Relaxed surfaces of Pb10Ir6O27 (R3m)

Miller indices refer to the conventional cell with roughly a = 7.3 Å, c = 36.8 Å. A slab's termination, or an adsorbate's site, needn't be the most stable one. Unless it was free, the lattice is the bulk crystal's, which may come from another functional.

A (0001) slab (6 Ir, 27 O and 10 Pb atoms), relaxed in r2SCAN with the first 11 atoms held:
43
Lattice="7.3465 0 0 -3.6732 6.3622 0 0 0 26.7251" pbc="T T F"
O 2.042 1.179 12.226
O 5.304 1.179 12.226
O 3.673 4.004 12.226
O 0 4.241 12.673
Pb 3.673 2.121 13.347
Pb 0 2.105 13.419
Pb -1.85 5.31 13.419
Pb 1.85 5.31 13.419
O 3.673 0.22 14.474
O 2.027 3.071 14.474
O 5.319 3.071 14.474
Pb 3.56 0.138 7.448
Pb 5.334 3.21 7.448
O -0.244 4.382 8.078
O 5.516 1.057 8.334
O 1.615 0.784 8.46
O 3.802 4.571 8.46
O 3.664 0.367 10.009
O 5.188 3.006 10.009
O 2.196 2.974 10.139
Pb 0.032 4.223 10.244
Ir 1.813 1.064 10.27
Ir 5.503 1.065 10.263
Ir 3.658 4.26 10.27
O -0.013 1.724 10.512
O 2.174 5.512 10.512
O -2.192 5.507 10.694
O -0.005 2.537 16.157
O -1.464 5.087 16.239
O 1.473 5.098 16.157
Ir 3.656 0.006 16.44
Ir 5.496 3.193 16.44
Ir 1.844 3.177 16.471
O 2.212 1.282 16.592
O 3.669 3.805 16.592
O 5.13 1.28 16.676
Pb 7.32 0.015 16.847
O 1.58 3.329 18.305
O -1.608 3.231 18.375
O 0.071 6.14 18.375
O 6.959 0.224 18.867
Pb 5.179 1.251 19.434
Pb 0.006 4.238 19.505

A (0001) slab (6 Ir, 27 O and 10 Pb atoms), relaxed in r2SCAN with the first 15 atoms held:
43
Lattice="7.3465 0 0 -3.6732 6.3622 0 0 0 25.6704" pbc="T T F"
O 2.008 1.159 11.133
O 5.339 1.159 11.133
O 3.673 4.044 11.133
O 0 4.241 11.238
Pb 3.673 2.121 12.238
Pb 0 2.127 12.251
Pb -1.831 5.299 12.251
Pb 1.831 5.299 12.251
O 0 0 13.132
O 3.673 0.21 13.37
O 2.018 3.076 13.37
O 5.328 3.076 13.37
O 0 2.514 15.016
O -1.496 5.105 15.016
O 1.496 5.105 15.016
O 1.341 0.774 7.493
O 6.006 0.774 7.493
O 3.673 4.814 7.493
Pb 0 4.241 8.952
O 3.673 0.435 9.067
Ir 1.818 1.05 9.147
Ir 5.528 1.05 9.147
O 2.213 2.964 9.067
O 5.133 2.964 9.067
Ir 3.673 4.263 9.147
O 0 1.726 9.612
O -2.179 5.499 9.612
O 2.179 5.499 9.612
Pb 0 0 15.306
Ir -1.8 3.202 15.345
Ir 1.8 3.202 15.345
Ir 0 6.32 15.345
O 2.193 1.266 15.861
O 5.153 1.266 15.861
O 3.673 3.83 15.861
O -1.561 3.34 17.363
O 1.561 3.34 17.363
O 0 6.044 17.363
O 0 0 17.921
Pb 1.935 1.117 18.151
Pb 5.412 1.117 18.151
Pb 3.673 4.128 18.151
Pb 0 4.241 18.584

A (01-12) slab (12 Ir, 54 O and 20 Pb atoms), relaxed in r2SCAN with the first 36 atoms held:
86
Lattice="7.3465 0 0 0 13.0156 0 0 0 25.0897" pbc="T T F"
O 1.655 1.368 10.782
O 5.692 1.368 10.782
O 0 3.761 10.785
O 2.027 7.867 10.784
O 5.319 7.867 10.784
O 3.673 10.247 10.802
Pb 3.673 0.001 11.314
Ir 1.84 3.246 11.316
Ir 5.507 3.246 11.316
Pb 3.673 6.492 11.315
Ir 1.841 9.763 11.323
Ir 5.506 9.763 11.323
Pb 0 13.003 11.316
Pb 0 6.555 11.354
O 3.673 2.741 11.849
O 2.042 5.126 11.84
O 5.304 5.126 11.84
O 0 9.275 11.823
O 1.666 11.644 11.865
O 5.681 11.644 11.865
O 1.5 2.915 13.241
O 5.847 2.915 13.241
O 2.194 9.411 13.225
O 5.153 9.411 13.225
O 0 0.434 13.491
O 3.673 6.938 13.479
O 3.673 0.141 13.612
Ir 0 2.208 14.328
Pb 3.673 2.234 14.334
Pb 1.823 5.526 14.339
Pb 5.524 5.526 14.339
Pb 0 8.658 14.305
Ir 3.673 8.728 14.324
Pb 1.831 11.977 14.331
Pb 5.516 11.977 14.331
O 0 10.675 15
O 1.398 11.559 7.314
O 5.948 11.559 7.314
O 3.673 2.697 7.39
O 2.181 5.133 7.403
O 5.165 5.133 7.403
O 0 9.161 7.407
O 0 2.24 7.595
Pb 1.817 1.064 8.247
Pb 5.529 1.064 8.247
Ir 0 10.806 8.248
Ir 3.673 4.294 8.296
Pb 1.86 7.455 8.27
Pb 5.487 7.455 8.27
Pb 0 4.233 8.397
Pb 3.673 10.714 8.357
O 0 6.506 9.096
O 3.673 12.736 9.06
O 3.673 6.101 9.244
O 0 12.635 9.196
O 2.189 3.588 9.423
O 5.157 3.588 9.423
O 1.429 10.147 9.462
O 5.918 10.147 9.462
O 3.673 4.45 15.132
O 1.52 1.436 15.278
O 5.826 1.436 15.278
O 0 3.895 15.334
O 2.18 7.937 15.321
O 5.167 7.937 15.321
O 3.673 10.452 15.283
O 3.673 1.62 16.57
O 0 8.211 16.659
O 1.921 12.399 16.733
O 5.426 12.399 16.733
O 1.693 5.899 16.803
O 5.654 5.899 16.803
Ir 1.782 1.305 17.15
Ir 5.565 1.305 17.15
Ir 1.892 7.821 17.194
Ir 5.454 7.821 17.194
Pb 0 10.928 17.368
Pb 3.673 4.619 17.48
Pb 0 4.402 17.584
Pb 3.673 11.002 17.567
O 0 0.974 17.771
O 3.673 7.426 17.787
O 1.892 2.925 18.026
O 5.454 2.925 18.026
O 1.852 9.457 18.057
O 5.494 9.457 18.057

A (10-11) slab (12 Ir, 54 O and 20 Pb atoms), relaxed in r2SCAN with the first 33 atoms held:
86
Lattice="7.3465 0 0 -3.6732 12.4865 0 0 0 26.3641" pbc="T T F"
O -2.194 9.165 10.877
O 2.194 9.165 10.877
O 0 3.038 11.461
O 2.042 4.742 11.728
O 5.304 4.742 11.728
O 0 11.127 11.824
O 3.673 11.057 12.036
Ir 1.84 2.842 12.174
Ir 5.507 2.842 12.174
Pb 0 9.024 12.186
Ir 3.673 9.096 12.169
O 3.673 7.12 12.291
O 1.655 0.939 12.61
O 5.692 0.939 12.61
O 3.673 2.657 12.884
O -2.206 9.019 13.48
O 2.206 9.019 13.48
Pb -1.823 6.297 13.724
Pb 1.823 6.297 13.724
Pb 0 12.484 13.735
Pb 3.673 12.473 13.744
O 1.5 3.479 14.021
O 5.847 3.479 14.021
O 0 9.81 14.621
O 3.673 5.743 14.904
O -2.008 11.547 14.879
O 2.008 11.547 14.879
O 0 5.343 15.214
Ir 0 3.383 15.314
Pb 3.673 3.409 15.306
Ir -1.833 9.637 15.311
Ir 1.833 9.637 15.311
O 0 1.426 15.435
Pb 0 11.407 7.315
O -1.337 7.92 7.41
O 1.337 7.92 7.41
Pb 3.673 10.975 7.448
Pb 1.907 5.218 7.549
Pb 5.44 5.218 7.549
O 2.205 2.616 7.803
O 5.141 2.616 7.803
O 3.673 8.964 8.547
O -1.586 10.458 8.541
O 1.586 10.458 8.541
O 0 4.741 8.638
O 3.673 4.4 8.941
O 3.673 0.417 8.974
Ir 3.673 2.376 8.984
Ir -1.809 8.546 9.035
Ir 1.809 8.546 9.035
O 0 0.009 9.051
Pb 0 2.339 9.098
O 2.066 6.593 9.484
O 5.281 6.593 9.484
O 0 8.272 9.795
O 2.218 2.207 10.356
O 5.128 2.207 10.356
Pb -1.829 11.986 10.54
Pb 1.829 11.986 10.54
Pb 0 5.807 10.633
Pb 3.673 5.702 10.662
O 3.673 1.223 15.731
O -1.674 7.75 15.774
O 1.674 7.75 15.774
O 3.673 9.52 16.056
O 1.517 3.238 16.531
O 5.83 3.238 16.531
Pb 3.673 6.883 16.929
Pb 1.821 0.729 17.141
Pb 5.526 0.729 17.141
Pb 0 6.864 17.099
O -1.546 10.325 17.159
O 1.546 10.325 17.159
O 3.673 4.163 17.508
O 3.673 12.207 18.034
Ir 1.794 4.03 18.237
Ir 5.552 4.03 18.237
O 0 12.099 18.201
O 1.905 5.865 18.317
O 5.441 5.865 18.317
Ir 0 10.225 18.262
Pb 3.673 10.123 18.351
O 2.065 2.325 18.828
O 5.282 2.325 18.828
O 0 4.156 18.898
O 0 9.205 19.622

A (11-20) slab (18 Ir, 81 O and 30 Pb atoms), relaxed in r2SCAN:
129
Lattice="12.7245 0 0 4.2415 12.3051 0 0 0 26.1535" pbc="T T F"
O 9.676 8.076 6.691
O 0.931 1.696 6.816
Pb 11.632 6.016 7.441
O 7.438 9.422 7.416
O 9.313 11.185 7.402
O 13.799 4.916 7.455
Pb 3.054 0.349 7.568
O 11.647 3.529 7.606
Ir 13.557 3.145 7.836
Ir 9.294 9.411 7.761
O 2.816 2.892 8.123
O 11.206 9.616 8.258
Pb 16.485 11.659 8.973
O 12.642 7.295 9.143
Pb 10.843 12.276 9.149
Pb 2.275 6.354 9.19
O 6.173 11.482 9.207
O 4.228 4.941 9.325
O 4.349 1.155 9.356
O 8.272 3.421 9.449
O 10.511 5.371 9.387
Pb 8.299 5.777 9.42
O 8.858 8.839 9.45
O 3.796 9.264 9.4
Pb 6.299 9.265 9.422
O 10.632 0.916 9.497
O 13.065 2.688 9.525
Pb 10.581 3.048 9.544
Ir 4.103 3.108 9.544
Ir 12.558 9.258 9.559
O 12.896 11.099 9.623
O 5.558 3.276 10.914
O 14.021 5.016 10.86
O 14.016 9.027 10.869
O 9.8 11.145 10.923
O 7.46 1.07 11.031
O 11.447 8.747 10.997
O 3.054 2.669 11.055
Pb 11.689 6.156 11.138
Pb 3.127 0.037 11.175
Ir 7.531 2.994 11.246
Pb 5.352 6.188 11.224
O 3.229 7.171 11.167
Ir 3.237 9.121 11.233
O 15.944 11.146 11.249
Pb 9.599 0.132 11.254
Ir 1.13 3.095 11.297
Ir 9.565 9.227 11.263
O 9.351 7.215 11.389
O 0.994 1.128 11.494
O 7.619 4.984 11.471
O 9.431 2.703 11.612
O 11.923 3.466 11.579
O 5.127 9.009 11.637
O 7.66 9.603 11.574
O 4.284 0.771 13.077
O 10.86 1.123 13.077
O 6.855 2.714 13.077
Pb 4.534 2.986 13.077
Ir 10.691 3.1 13.077
O 1.805 3.526 13.077
O 10.43 5.039 13.077
O 4.345 5.313 13.077
Pb 2.165 6 13.077
Pb 8.535 6.175 13.077
O 6.613 7.286 13.077
O 15.351 9.04 13.077
Pb 12.966 9.07 13.077
Ir 6.421 9.279 13.077
O 10.214 9.596 13.077
O 6.21 11.205 13.077
O 13.055 11.248 13.077
Pb 10.625 12.106 13.077
Pb 4.265 12.269 13.077
O 9.431 2.703 14.541
O 5.127 9.009 14.516
O 11.923 3.466 14.574
O 7.66 9.603 14.579
O 0.994 1.128 14.66
O 7.619 4.984 14.682
O 9.351 7.215 14.764
Pb 9.599 0.132 14.899
Ir 7.531 2.994 14.907
Ir 1.13 3.095 14.857
Pb 5.352 6.188 14.929
Ir 3.237 9.121 14.921
Ir 9.565 9.227 14.891
O 15.944 11.146 14.905
Pb 3.127 0.037 14.979
Pb 11.689 6.156 15.015
O 3.229 7.171 14.987
O 7.46 1.07 15.122
O 3.054 2.669 15.098
O 5.558 3.276 15.24
O 11.447 8.747 15.156
O 9.8 11.145 15.23
O 14.021 5.016 15.293
O 14.016 9.027 15.285
O 12.896 11.099 16.53
O 13.065 2.688 16.629
Pb 10.581 3.048 16.609
Ir 4.103 3.108 16.61
Ir 12.558 9.258 16.595
O 10.632 0.916 16.657
O 8.272 3.421 16.704
Pb 8.299 5.777 16.733
O 8.858 8.839 16.704
Pb 6.299 9.265 16.731
O 4.349 1.155 16.798
O 4.228 4.941 16.828
O 10.511 5.371 16.766
O 3.796 9.264 16.754
O 6.173 11.482 16.947
Pb 2.275 6.354 16.964
O 12.642 7.295 17.011
Pb 10.843 12.276 17.004
Pb 16.485 11.659 17.181
O 11.206 9.616 17.895
O 2.816 2.892 18.031
Ir 13.557 3.145 18.317
Ir 9.294 9.411 18.392
O 11.647 3.529 18.547
Pb 3.054 0.349 18.585
O 13.799 4.916 18.698
Pb 11.632 6.016 18.712
O 7.438 9.422 18.737
O 9.313 11.185 18.752
O 0.931 1.696 19.337
O 9.676 8.076 19.463
